Relaxed structures: P63/mmc Hf3Al3C5(0001) on I41md NbP(101)

4 cells of Hf3Al3C5(0001) on 2 of NbP(101), with [11-20] along [010]; the film is strained by +3.5% and +0.7% in the plane and −1.1% along its normal. The learned potential PET-MAD placed the film on the substrate, for up to three pairs of terminations. DFT then relaxed up to 6 Å on each side of the interface, with the rest of the substrate held and the rest of the film rigid, and the same atoms of each slab alone.

The interface (12 Al, 20 C, 12 Hf, 16 Nb and 16 P atoms), relaxed in r2SCAN+rVV10:
76
Lattice="3.3343 0 0 0 11.8763 0 0 0 40.32" pbc="T T F"
P 1.655 1.768 7.373
P 3.323 7.706 7.373
Nb 0.003 5.631 8.578
Nb 1.67 11.57 8.578
Nb 0 2.3 9.222
Nb 1.667 8.238 9.222
P 1.669 4.17 9.726
P 0.002 10.108 9.726
P 1.666 0.981 10.61
P 3.333 6.919 10.61
Nb 0.001 4.6 11.64
Nb 1.668 10.538 11.64
Nb 0.002 1.411 12.452
Nb 1.669 7.349 12.452
P 1.667 3.233 12.976
P 0 9.171 12.976
P 1.667 0.03 13.776
P 0 5.968 13.776
Nb 0 3.661 14.824
Nb 1.667 9.611 14.861
Nb 1.667 6.425 15.638
Nb 0 0.433 15.65
P 1.667 2.273 16.134
P 0 8.254 16.208
P 0 5.037 16.928
P 1.666 10.948 17.041
Nb 3.333 2.761 17.971
Nb 1.668 8.655 18.074
Nb 1.667 5.37 18.718
Nb 3.332 11.364 18.877
P 1.666 1.315 19.07
P 3.334 7.15 19.263
Al 3.328 3.572 21.034
Al 3.328 9.314 20.993
Al 1.661 6.544 21.217
Al 1.662 0.575 21.275
C 3.329 11.37 21.774
C 1.661 2.571 22.01
C 1.661 8.473 21.998
C 3.328 5.505 22.089
Hf 3.328 1.659 23.429
Hf 1.661 4.546 23.392
Hf 3.328 7.497 23.418
Hf 1.661 10.414 23.361
C 1.661 0.568 24.629
C 3.328 9.493 24.637
C 3.328 3.534 24.691
C 1.661 6.515 24.695
Hf 1.661 2.569 26.026
Hf 3.328 5.527 26.009
Hf 1.661 8.492 26.015
Hf 3.328 11.462 25.981
C 3.328 1.575 27.337
C 1.661 4.544 27.337
C 3.328 7.513 27.337
C 1.661 10.482 27.337
Hf 1.661 0.58 28.615
Hf 3.328 3.549 28.615
Hf 1.661 6.518 28.615
Hf 3.328 9.487 28.615
C 1.661 2.576 29.99
C 3.328 5.545 29.99
C 1.661 8.514 29.99
C 3.328 11.483 29.99
Al 3.328 1.59 30.884
Al 1.661 4.559 30.884
Al 3.328 7.528 30.884
Al 1.661 10.497 30.884
C 3.325 1.583 32.845
C 1.658 4.553 32.845
C 3.325 7.522 32.845
C 1.658 10.491 32.845
Al 1.658 2.595 33.038
Al 3.325 5.564 33.038
Al 1.658 8.533 33.038
Al 3.325 11.502 33.038

The strained slab of P63/mmc Hf3Al3C5(0001) alone (12 Al, 20 C and 12 Hf atoms), relaxed in r2SCAN+rVV10:
44
Lattice="3.3343 0 0 0 11.8763 0 0 0 25.6" pbc="T T F"
Al 1.656 0.537 6.902
Al 3.323 3.506 6.902
Al 1.656 6.476 6.902
Al 3.323 9.444 6.902
C 1.656 2.506 7.429
C 3.323 5.476 7.429
C 1.656 8.445 7.43
C 3.323 11.414 7.43
Hf 3.323 1.556 9.103
Hf 1.656 4.526 9.104
Hf 3.323 7.495 9.104
Hf 1.656 10.463 9.103
C 1.656 0.554 10.261
C 3.323 3.522 10.261
C 1.656 6.491 10.261
C 3.323 9.461 10.262
Hf 1.656 2.538 11.636
Hf 3.323 5.508 11.637
Hf 1.656 8.477 11.637
Hf 3.323 11.445 11.636
C 3.323 1.551 12.954
C 1.656 4.52 12.954
C 3.323 7.49 12.954
C 1.656 10.459 12.954
Hf 1.656 0.556 14.231
Hf 3.323 3.525 14.231
Hf 1.656 6.494 14.231
Hf 3.323 9.463 14.231
C 1.656 2.552 15.606
C 3.323 5.521 15.606
C 1.656 8.491 15.606
C 3.323 11.46 15.606
Al 3.323 1.566 16.5
Al 1.656 4.535 16.5
Al 3.323 7.504 16.5
Al 1.656 10.473 16.5
C 3.32 1.56 18.461
C 1.653 4.529 18.461
C 3.32 7.498 18.461
C 1.653 10.467 18.461
Al 1.653 2.571 18.654
Al 3.32 5.54 18.654
Al 1.653 8.509 18.654
Al 3.32 11.478 18.654

The interface (12 Al, 20 C, 12 Hf, 16 Nb and 16 P atoms), relaxed in r2SCAN+rVV10:
76
Lattice="3.3343 0 0 0 11.8763 0 0 0 38.4" pbc="T T F"
Nb 3.334 5.784 6.546
Nb 1.667 11.722 6.546
Nb 0.003 2.273 7.235
Nb 1.67 8.211 7.235
P 1.668 4.182 7.502
P 0.001 10.12 7.502
P 1.668 1.038 8.593
P 0.001 6.976 8.593
Nb 0.001 4.625 9.496
Nb 1.668 10.563 9.496
Nb 0.002 1.448 10.394
Nb 1.669 7.386 10.394
P 1.667 3.295 10.87
P 3.334 9.233 10.87
P 1.667 0.03 11.681
P 0 5.968 11.681
Nb 0 3.67 12.746
Nb 1.667 9.608 12.746
Nb 3.326 0.477 13.548
Nb 1.676 6.415 13.548
P 1.652 2.308 14.098
P 0.015 8.246 14.098
P 0.006 5.046 14.854
P 1.662 10.984 14.854
Nb 3.3 2.777 15.98
Nb 1.702 8.715 15.981
Nb 1.667 5.599 16.681
Nb 0.001 11.537 16.681
P 1.588 1.466 17.453
P 0.08 7.404 17.453
P 0 4.235 17.921
P 1.668 10.173 17.922
Al 0.97 1.252 19.904
Al 0.705 7.19 19.904
Al 2.493 4.219 20.047
Al 2.517 10.157 20.045
C 2.592 0.272 20.763
C 0.876 3.195 20.836
C 2.417 6.211 20.764
C 0.799 9.133 20.835
Hf 2.559 2.245 22.224
Hf 0.842 5.232 22.241
Hf 2.45 8.184 22.223
Hf 0.833 11.17 22.241
C 0.855 1.248 23.502
C 2.507 4.232 23.49
C 0.821 7.186 23.502
C 2.503 10.17 23.49
Hf 2.508 0.274 24.844
Hf 0.846 3.241 24.846
Hf 2.501 6.212 24.844
Hf 0.83 9.179 24.846
C 2.505 2.257 26.174
C 0.838 5.226 26.174
C 2.505 8.196 26.174
C 0.838 11.165 26.174
Hf 0.838 1.262 27.451
Hf 2.505 4.231 27.451
Hf 0.838 7.2 27.451
Hf 2.505 10.17 27.451
C 2.505 0.289 28.826
C 0.838 3.259 28.826
C 2.505 6.228 28.826
C 0.838 9.197 28.826
Al 2.505 2.272 29.72
Al 0.838 5.241 29.72
Al 2.505 8.21 29.72
Al 0.838 11.18 29.72
C 2.502 2.266 31.681
C 0.835 5.235 31.681
C 2.502 8.204 31.681
C 0.835 11.173 31.681
Al 2.502 0.308 31.874
Al 0.835 3.277 31.874
Al 2.502 6.246 31.874
Al 0.835 9.215 31.874

The interface (12 Al, 20 C, 12 Hf, 16 Nb and 16 P atoms), relaxed in r2SCAN+rVV10:
76
Lattice="3.3343 0 0 0 11.8763 0 0 0 38.4" pbc="T T F"
P 1.655 1.768 6.599
P 3.323 7.706 6.599
Nb 0.003 5.631 7.803
Nb 1.67 11.57 7.803
Nb 0 2.3 8.448
Nb 1.667 8.238 8.448
P 1.669 4.17 8.951
P 0.002 10.108 8.951
P 1.666 0.981 9.835
P 3.333 6.919 9.835
Nb 0.001 4.6 10.865
Nb 1.668 10.538 10.865
Nb 0.002 1.411 11.677
Nb 1.669 7.349 11.677
P 1.667 3.233 12.201
P 0 9.171 12.201
P 1.667 0.03 13.002
P 0 5.968 13.002
Nb 3.314 3.672 14.072
Nb 1.688 9.61 14.072
Nb 3.25 0.463 14.863
Nb 1.752 6.401 14.863
P 1.603 2.291 15.383
P 0.065 8.229 15.383
P 0.171 5.058 16.232
P 1.497 10.996 16.232
Nb 3.223 2.768 17.191
Nb 1.779 8.706 17.191
Nb 1.988 5.367 18.131
Nb 3.014 11.305 18.131
P 1.349 1.378 18.615
P 0.318 7.316 18.615
Al 0.562 3.845 19.955
Al 1.105 9.783 19.955
C 0.948 1.894 20.401
C 2.228 4.874 20.36
C 0.719 7.832 20.401
C 2.773 10.812 20.36
Al 2.632 0.853 20.724
Al 2.369 6.791 20.724
Al 2.416 4.712 22.325
Al 2.585 10.65 22.325
Al 0.921 1.963 22.418
Al 0.746 7.901 22.418
C 2.576 0.864 22.981
C 2.425 6.802 22.981
C 0.786 3.839 23.173
C 0.88 9.777 23.173
Hf 0.82 5.819 24.588
Hf 0.847 11.757 24.588
Hf 2.52 2.889 24.656
Hf 2.482 8.827 24.656
C 0.834 1.872 25.821
C 2.501 4.841 25.821
C 0.834 7.811 25.821
C 2.501 10.78 25.821
Hf 2.501 0.884 27.166
Hf 0.834 3.853 27.166
Hf 2.501 6.822 27.166
Hf 0.834 9.791 27.166
C 2.5 2.864 28.522
C 0.832 5.833 28.522
C 2.5 8.803 28.522
C 0.832 11.772 28.522
Hf 0.833 1.864 29.686
Hf 2.5 4.834 29.686
Hf 0.833 7.803 29.686
Hf 2.5 10.772 29.686
C 2.506 0.906 31.421
C 0.839 3.875 31.421
C 2.506 6.844 31.421
C 0.839 9.813 31.421
Al 2.506 2.872 31.849
Al 0.839 5.841 31.849
Al 2.506 8.81 31.849
Al 0.839 11.78 31.849

The strained slab of P63/mmc Hf3Al3C5(0001) alone (12 Al, 20 C and 12 Hf atoms), relaxed in r2SCAN+rVV10:
44
Lattice="3.3343 0 0 0 11.8763 0 0 0 25.6" pbc="T T F"
Al 2.498 0.816 6.935
Al 0.831 3.785 6.935
Al 2.498 6.754 6.935
Al 0.831 9.723 6.935
C 0.831 1.831 7.122
C 2.498 4.8 7.122
C 0.83 7.769 7.122
C 2.498 10.739 7.122
Al 0.83 1.817 9.084
Al 2.497 4.786 9.084
Al 0.83 7.755 9.084
Al 2.497 10.725 9.084
C 2.497 0.836 9.975
C 0.83 3.805 9.975
C 2.497 6.774 9.975
C 0.83 9.743 9.975
Hf 2.497 2.829 11.358
Hf 0.83 5.798 11.358
Hf 2.498 8.768 11.358
Hf 0.83 11.737 11.358
C 0.83 1.834 12.632
C 2.497 4.803 12.632
C 0.83 7.772 12.632
C 2.497 10.741 12.632
Hf 2.498 0.846 13.977
Hf 0.831 3.815 13.977
Hf 2.498 6.784 13.977
Hf 0.831 9.753 13.977
C 2.496 2.826 15.333
C 0.829 5.795 15.333
C 2.496 8.764 15.333
C 0.829 11.733 15.333
Hf 0.829 1.826 16.497
Hf 2.496 4.795 16.497
Hf 0.829 7.764 16.497
Hf 2.496 10.733 16.497
C 2.503 0.867 18.232
C 0.836 3.836 18.232
C 2.503 6.805 18.232
C 0.836 9.774 18.232
Al 2.502 2.834 18.66
Al 0.835 5.803 18.66
Al 2.502 8.772 18.66
Al 0.835 11.741 18.66
